Relaxed structures from a DFT study of B on C's site at the Lomer edge dislocation in C (Fd-3m)

They can include metastable forms and reference structures, such as a clean host or a free molecule. Learned potentials proposed many of the starting structures, and made any amorphous part.

The defect in the dipole's cell (BC559, charge +1), relaxed in r2SCAN:
560
Lattice="12.608 -12.6352 -1.2587 12.6073 12.6352 1.2585 0 0 10.0687" pbc="T T T"
C 12.608 -11.272 -0.001
C 13.983 -10.378 0
C 11.474 -10.331 0
C 12.912 -7.665 -0.002
C 15.448 -7.688 -0.002
C 7.976 -7.567 -0.003
C 10.439 -7.63 -0.002
C 11.691 -6.757 -0.001
C 14.194 -6.768 -0.001
C 16.756 -6.78 -0.001
C 6.724 -6.735 0.001
C 9.227 -6.74 0
C 5.48 -4.233 -0.001
C 7.963 -4.233 -0.002
C 10.399 -4.133 -0.002
C 12.867 -4.069 -0.002
C 15.414 -4.029 -0.003
C 18.02 -3.971 0.004
C 20.633 -3.972 0.009
C 6.722 -3.436 0.001
C 4.308 -3.307 0.002
C 9.136 -3.306 0
C 11.56 -3.19 -0.001
C 14.066 -3.146 -0.002
C 16.652 -3.083 -0.002
C 22.012 -3.084 0.001
C 19.336 -3.018 0.032
C 5.921 -0.85 0
C 7.521 -0.85 0
C 0.98 -0.474 0
C 3.493 -0.549 0
C 9.948 -0.547 -0.001
C 12.462 -0.472 -0.002
C 14.996 -0.42 -0.003
C 23.662 -0.423 -0.001
C 17.587 -0.298 -0.007
C 21.07 -0.302 -0.006
C 12.468 -12.158 1.259
C 14.067 -9.484 1.257
C 11.563 -9.44 1.257
C 12.871 -8.561 1.258
C 15.416 -8.6 1.258
C 10.403 -8.499 1.258
C 6.721 -5.9 1.257
C 9.224 -5.894 1.256
C 11.689 -5.874 1.256
C 14.192 -5.861 1.256
C 16.752 -5.854 1.258
C 19.329 -5.848 1.259
C 5.468 -5.069 1.26
C 7.977 -5.068 1.259
C 10.439 -5.002 1.258
C 12.912 -4.965 1.257
C 15.449 -4.943 1.257
C 18.033 -4.907 1.26
C 6.721 -2.627 1.258
C 4.375 -2.44 1.259
C 9.068 -2.439 1.257
C 11.468 -2.297 1.256
C 13.978 -2.251 1.256
C 16.581 -2.18 1.255
C 22.078 -2.182 1.257
C 19.325 -2.089 1.263
C 5.635 -1.678 1.26
C 7.808 -1.677 1.259
C 3.313 -1.436 1.26
C 10.131 -1.435 1.259
C 12.606 -1.359 1.258
C 15.141 -1.306 1.257
C 23.524 -1.306 1.259
C 17.772 -1.184 1.256
C 20.896 -1.182 1.257
C 5.167 1.188 1.258
C 8.275 1.188 1.258
C 2.533 1.31 1.258
C 10.909 1.309 1.258
C 13.444 1.362 1.257
C 15.917 1.44 1.257
C 22.745 1.441 1.257
C 18.244 1.678 1.255
C 20.418 1.679 1.255
C 6.724 2.074 1.259
C 3.978 2.185 1.259
C 9.468 2.184 1.259
C 12.071 2.254 1.259
C 14.582 2.3 1.26
C 16.984 2.441 1.259
C 21.679 2.442 1.257
C 19.332 2.628 1.258
C 5.427 4.905 1.258
C 8.016 4.905 1.258
C 10.603 4.946 1.258
C 13.14 4.968 1.258
C 15.613 5.004 1.257
C 18.075 5.068 1.256
C 6.723 5.849 1.259
C 9.299 5.854 1.259
C 11.86 5.864 1.259
C 14.363 5.876 1.26
C 16.827 5.894 1.26
C 15.651 8.501 1.258
C 10.636 8.603 1.259
C 13.184 8.564 1.259
C 14.492 9.443 1.26
C 11.988 9.488 1.26
C 12.608 -11.272 2.516
C 13.982 -10.379 2.517
C 11.473 -10.332 2.516
C 12.912 -7.665 2.515
C 15.447 -7.688 2.516
C 7.976 -7.566 2.515
C 10.439 -7.629 2.515
C 11.691 -6.757 2.516
C 14.194 -6.769 2.516
C 16.754 -6.782 2.517
C 6.724 -6.735 2.518
C 9.227 -6.74 2.518
C 5.48 -4.233 2.516
C 7.963 -4.232 2.516
C 10.399 -4.133 2.515
C 12.867 -4.069 2.515
C 15.413 -4.031 2.514
C 18.015 -3.971 2.516
C 20.642 -3.971 2.518
C 6.722 -3.436 2.518
C 4.308 -3.307 2.519
C 9.136 -3.306 2.518
C 11.56 -3.19 2.517
C 14.066 -3.146 2.516
C 16.65 -3.086 2.516
C 22.012 -3.086 2.518
C 19.331 -2.994 2.525
C 5.921 -0.85 2.518
C 7.521 -0.85 2.517
C 0.98 -0.474 2.517
C 3.494 -0.548 2.518
C 9.949 -0.547 2.516
C 12.463 -0.472 2.515
C 14.997 -0.421 2.514
C 23.662 -0.422 2.516
C 17.605 -0.308 2.513
C 21.056 -0.309 2.514
C 5 0.31 2.518
C 8.444 0.31 2.518
C 2.394 0.426 2.518
C 11.052 0.425 2.517
C 13.587 0.475 2.517
C 16.101 0.55 2.517
C 22.563 0.553 2.517
C 18.531 0.851 2.515
C 20.133 0.851 2.515
C 6.722 2.998 2.517
C 4.042 3.089 2.517
C 9.401 3.088 2.517
C 11.985 3.149 2.516
C 14.489 3.193 2.516
C 16.915 3.307 2.515
C 21.745 3.309 2.514
C 19.33 3.437 2.514
C 5.412 3.972 2.517
C 8.035 3.971 2.518
C 10.638 4.033 2.518
C 13.183 4.071 2.518
C 15.652 4.134 2.518
C 18.09 4.233 2.518
C 20.573 4.234 2.517
C 16.826 6.741 2.516
C 9.298 6.78 2.52
C 11.859 6.772 2.517
C 14.362 6.759 2.517
C 15.614 7.631 2.519
C 8.023 7.727 2.521
C 10.606 7.69 2.518
C 13.141 7.667 2.518
C 14.583 10.336 2.518
C 12.073 10.382 2.518
C 13.448 11.275 2.518
C 12.468 -12.159 3.776
C 14.066 -9.485 3.774
C 11.563 -9.44 3.773
C 12.871 -8.561 3.775
C 15.415 -8.601 3.775
C 10.403 -8.499 3.775
C 6.721 -5.9 3.774
C 9.224 -5.894 3.773
C 11.688 -5.874 3.773
C 14.191 -5.861 3.773
C 16.752 -5.853 3.774
C 19.329 -5.847 3.775
C 5.468 -5.068 3.777
C 7.977 -5.068 3.777
C 10.439 -5.002 3.776
C 12.911 -4.966 3.775
C 15.448 -4.944 3.774
C 18.035 -4.904 3.775
C 6.721 -2.627 3.775
C 4.375 -2.44 3.776
C 9.068 -2.439 3.774
C 11.468 -2.297 3.774
C 13.979 -2.251 3.773
C 16.582 -2.181 3.773
C 22.077 -2.183 3.775
C 19.327 -2.075 3.774
C 5.635 -1.678 3.777
C 7.808 -1.677 3.777
C 3.313 -1.436 3.777
C 10.131 -1.435 3.776
C 12.606 -1.359 3.775
C 15.141 -1.306 3.775
C 23.522 -1.306 3.776
C 17.776 -1.185 3.775
C 20.889 -1.185 3.775
C 5.167 1.187 3.776
C 8.275 1.188 3.775
C 2.533 1.31 3.775
C 10.909 1.309 3.775
C 13.444 1.362 3.774
C 15.919 1.438 3.773
C 22.742 1.439 3.773
C 18.244 1.678 3.773
C 20.418 1.679 3.773
C 6.724 2.074 3.776
C 3.977 2.185 3.776
C 9.468 2.183 3.776
C 12.072 2.254 3.776
C 14.583 2.3 3.776
C 16.984 2.441 3.776
C 21.679 2.442 3.775
C 19.332 2.628 3.775
C 5.427 4.904 3.775
C 8.016 4.904 3.776
C 10.604 4.945 3.776
C 13.14 4.968 3.775
C 15.613 5.004 3.774
C 18.075 5.068 3.773
C 6.723 5.848 3.776
C 9.3 5.852 3.777
C 11.86 5.863 3.777
C 14.363 5.876 3.777
C 16.828 5.894 3.777
C 15.651 8.501 3.776
C 10.638 8.602 3.776
C 13.184 8.564 3.776
C 14.492 9.443 3.777
C 11.987 9.487 3.777
C 12.608 -11.272 5.033
C 13.983 -10.378 5.034
C 11.473 -10.332 5.033
C 12.911 -7.665 5.032
C 15.447 -7.689 5.032
C 7.976 -7.567 5.032
C 10.438 -7.63 5.032
C 11.691 -6.757 5.034
C 14.193 -6.769 5.033
C 16.753 -6.783 5.033
C 6.724 -6.735 5.035
C 9.227 -6.74 5.034
C 5.48 -4.233 5.033
C 7.963 -4.232 5.033
C 10.399 -4.133 5.032
C 12.867 -4.069 5.032
C 15.412 -4.031 5.032
C 18.015 -3.971 5.031
C 20.641 -3.971 5.032
C 6.722 -3.436 5.035
C 4.308 -3.307 5.036
C 9.136 -3.306 5.035
C 11.56 -3.19 5.034
C 14.066 -3.146 5.033
C 16.65 -3.086 5.033
C 22.012 -3.086 5.035
C 19.33 -2.994 5.027
C 5.921 -0.85 5.035
C 7.521 -0.85 5.034
C 0.98 -0.473 5.035
C 3.494 -0.548 5.035
C 9.949 -0.547 5.033
C 12.463 -0.472 5.032
C 14.997 -0.421 5.032
C 23.662 -0.422 5.034
C 17.604 -0.308 5.032
C 21.055 -0.309 5.033
C 5 0.31 5.035
C 8.444 0.31 5.035
C 2.393 0.425 5.035
C 11.052 0.425 5.034
C 13.587 0.475 5.034
C 16.102 0.55 5.033
C 22.562 0.552 5.033
C 18.53 0.851 5.033
C 20.132 0.851 5.033
C 6.722 2.997 5.034
C 4.042 3.088 5.034
C 9.401 3.088 5.034
C 11.985 3.149 5.034
C 14.49 3.193 5.032
C 16.915 3.307 5.032
C 21.745 3.309 5.031
C 19.33 3.436 5.031
C 5.411 3.971 5.034
C 8.035 3.971 5.035
C 10.639 4.032 5.035
C 13.184 4.071 5.035
C 15.652 4.134 5.035
C 18.09 4.233 5.035
C 20.573 4.234 5.034
C 16.826 6.741 5.033
C 9.298 6.781 5.034
C 11.86 6.771 5.035
C 14.362 6.759 5.034
C 15.614 7.631 5.036
C 8.019 7.731 5.035
C 10.606 7.69 5.035
C 13.141 7.667 5.036
C 14.582 10.336 5.035
C 12.072 10.382 5.035
C 13.447 11.275 5.035
C 12.47 -12.157 6.293
C 14.066 -9.485 6.292
C 11.562 -9.44 6.291
C 12.871 -8.561 6.292
C 15.416 -8.6 6.292
C 10.403 -8.499 6.292
C 6.721 -5.9 6.291
C 9.224 -5.894 6.29
C 11.688 -5.874 6.29
C 14.191 -5.861 6.29
C 16.752 -5.855 6.288
C 19.328 -5.849 6.29
C 5.468 -5.069 6.294
C 7.977 -5.068 6.294
C 10.439 -5.002 6.293
C 12.912 -4.965 6.292
C 15.448 -4.944 6.292
C 18.031 -4.908 6.29
C 6.721 -2.627 6.293
C 4.375 -2.44 6.293
C 9.068 -2.439 6.292
C 11.467 -2.297 6.291
C 13.978 -2.251 6.29
C 16.581 -2.18 6.29
C 22.076 -2.182 6.293
C 19.324 -2.088 6.283
C 5.635 -1.677 6.294
C 7.808 -1.677 6.294
C 3.313 -1.436 6.294
C 10.131 -1.435 6.293
C 12.606 -1.359 6.292
C 15.141 -1.306 6.292
C 23.522 -1.306 6.293
C 17.772 -1.184 6.294
C 20.893 -1.184 6.294
C 5.167 1.187 6.293
C 8.275 1.188 6.293
C 2.533 1.309 6.293
C 10.909 1.309 6.292
C 13.444 1.362 6.291
C 15.917 1.44 6.289
C 22.744 1.441 6.29
C 18.244 1.679 6.29
C 20.418 1.679 6.291
C 6.724 2.074 6.293
C 3.977 2.185 6.293
C 9.468 2.183 6.293
C 12.072 2.254 6.293
C 14.582 2.3 6.292
C 16.984 2.441 6.293
C 21.679 2.442 6.291
C 19.332 2.628 6.292
C 5.427 4.904 6.291
C 8.016 4.904 6.292
C 10.604 4.945 6.292
C 13.14 4.968 6.292
C 15.613 5.004 6.291
C 18.075 5.068 6.291
C 6.723 5.847 6.293
C 9.3 5.852 6.293
C 11.86 5.863 6.294
C 14.363 5.876 6.294
C 16.828 5.894 6.294
C 15.651 8.501 6.293
C 10.638 8.602 6.293
C 13.183 8.564 6.293
C 14.491 9.443 6.294
C 11.987 9.487 6.294
C 12.911 -7.665 7.549
C 15.447 -7.688 7.55
C 7.976 -7.567 7.549
C 10.439 -7.63 7.549
C 7.963 -4.232 7.55
C 10.399 -4.133 7.549
C 12.867 -4.069 7.549
C 15.414 -4.03 7.548
C 18.02 -3.974 7.539
C 20.633 -3.973 7.541
C 19.331 -3.018 7.525
C 12.462 -0.472 7.549
C 14.995 -0.42 7.548
C 16.102 0.551 7.547
C 22.565 0.556 7.548
C 18.527 0.851 7.55
C 20.134 0.85 7.55
C 14.49 3.192 7.55
C 16.915 3.307 7.549
C 21.745 3.308 7.549
C 19.33 3.437 7.549
C 16.826 6.741 7.55
C 9.298 6.78 7.549
C 12.607 -11.273 7.55
C 13.984 -10.378 7.551
C 11.474 -10.331 7.551
C 11.691 -6.757 7.551
C 14.194 -6.768 7.55
C 16.755 -6.78 7.55
C 6.724 -6.735 7.552
C 9.227 -6.74 7.552
C 5.48 -4.233 7.55
C 6.722 -3.436 7.553
C 4.308 -3.307 7.553
C 9.136 -3.306 7.552
C 11.56 -3.19 7.551
C 14.066 -3.146 7.55
C 16.652 -3.083 7.551
C 22.011 -3.084 7.553
C 5.921 -0.85 7.552
C 7.521 -0.85 7.552
C 0.98 -0.474 7.552
C 3.493 -0.548 7.552
C 9.948 -0.547 7.55
C 23.661 -0.423 7.551
C 17.586 -0.298 7.551
C 21.066 -0.304 7.553
C 5 0.31 7.552
C 8.444 0.31 7.552
C 2.394 0.426 7.552
C 11.052 0.424 7.551
C 13.587 0.474 7.551
C 6.722 2.998 7.551
C 4.042 3.088 7.551
C 9.401 3.088 7.551
C 11.985 3.149 7.551
C 5.412 3.972 7.552
C 8.035 3.971 7.552
C 10.638 4.033 7.552
C 13.183 4.071 7.552
C 15.652 4.133 7.552
C 18.09 4.233 7.552
C 20.573 4.234 7.551
C 11.859 6.772 7.552
C 14.362 6.759 7.551
C 15.614 7.631 7.553
C 8.022 7.727 7.55
C 10.605 7.69 7.552
C 13.141 7.667 7.553
C 14.582 10.336 7.552
C 12.072 10.382 7.552
C 13.447 11.275 7.552
C 12.47 -12.157 8.811
C 14.067 -9.485 8.809
C 11.563 -9.44 8.808
C 12.871 -8.56 8.809
C 15.416 -8.599 8.809
C 10.403 -8.499 8.809
C 6.721 -5.901 8.808
C 9.224 -5.894 8.808
C 11.689 -5.874 8.808
C 14.192 -5.861 8.808
C 16.755 -5.851 8.808
C 19.329 -5.846 8.809
C 5.468 -5.069 8.812
C 7.977 -5.068 8.811
C 10.439 -5.002 8.81
C 12.912 -4.965 8.809
C 15.45 -4.942 8.809
C 18.039 -4.9 8.809
C 6.721 -2.627 8.81
C 4.375 -2.44 8.81
C 9.068 -2.439 8.809
C 11.467 -2.297 8.808
C 13.975 -2.25 8.807
C 16.573 -2.169 8.806
C 22.081 -2.174 8.81
B 19.314 -2.044 8.805
C 5.635 -1.678 8.811
C 7.808 -1.677 8.811
C 3.314 -1.436 8.812
C 10.13 -1.435 8.81
C 12.605 -1.36 8.809
C 15.139 -1.309 8.809
C 23.528 -1.307 8.811
C 17.76 -1.169 8.81
C 20.915 -1.167 8.813
C 5.166 1.187 8.81
C 8.275 1.188 8.81
C 2.533 1.309 8.81
C 10.909 1.31 8.809
C 13.444 1.362 8.808
C 15.918 1.439 8.807
C 22.743 1.44 8.808
C 18.244 1.678 8.807
C 20.418 1.679 8.807
C 6.724 2.074 8.81
C 3.978 2.186 8.81
C 9.468 2.184 8.81
C 12.071 2.254 8.81
C 14.583 2.299 8.81
C 16.984 2.44 8.81
C 21.679 2.442 8.809
C 19.332 2.628 8.809
C 5.427 4.905 8.809
C 8.015 4.905 8.81
C 10.603 4.946 8.81
C 13.14 4.968 8.81
C 15.613 5.004 8.809
C 18.075 5.068 8.808
C 6.723 5.849 8.81
C 9.298 5.854 8.811
C 11.859 5.864 8.811
C 14.363 5.876 8.811
C 16.827 5.894 8.811
C 15.651 8.501 8.81
C 10.636 8.604 8.81
C 13.183 8.564 8.81
C 14.492 9.443 8.812
C 11.987 9.488 8.811
C 5.001 0.311 10.07
C 8.444 0.31 10.069
C 2.394 0.426 10.07
C 11.052 0.425 10.069
C 13.587 0.474 10.068
C 16.102 0.552 10.072
C 22.566 0.557 10.073
C 18.528 0.85 10.067
C 20.135 0.85 10.067
C 6.722 2.998 10.068
C 4.042 3.089 10.068
C 9.401 3.089 10.068
C 11.985 3.149 10.068
C 14.49 3.193 10.067
C 16.915 3.307 10.066
C 21.746 3.308 10.066
C 19.33 3.437 10.066
C 5.412 3.972 10.069
C 8.035 3.972 10.069
C 10.638 4.033 10.069
C 13.183 4.071 10.069
C 15.651 4.134 10.069
C 18.09 4.233 10.069
C 20.573 4.234 10.069
C 16.826 6.741 10.067
C 9.294 6.784 10.069
C 11.858 6.772 10.069
C 14.362 6.759 10.068
C 15.614 7.631 10.07
C 8.015 7.735 10.069
C 10.604 7.691 10.07
C 13.141 7.667 10.07
C 14.583 10.336 10.069
C 12.075 10.382 10.069
C 13.449 11.275 10.07
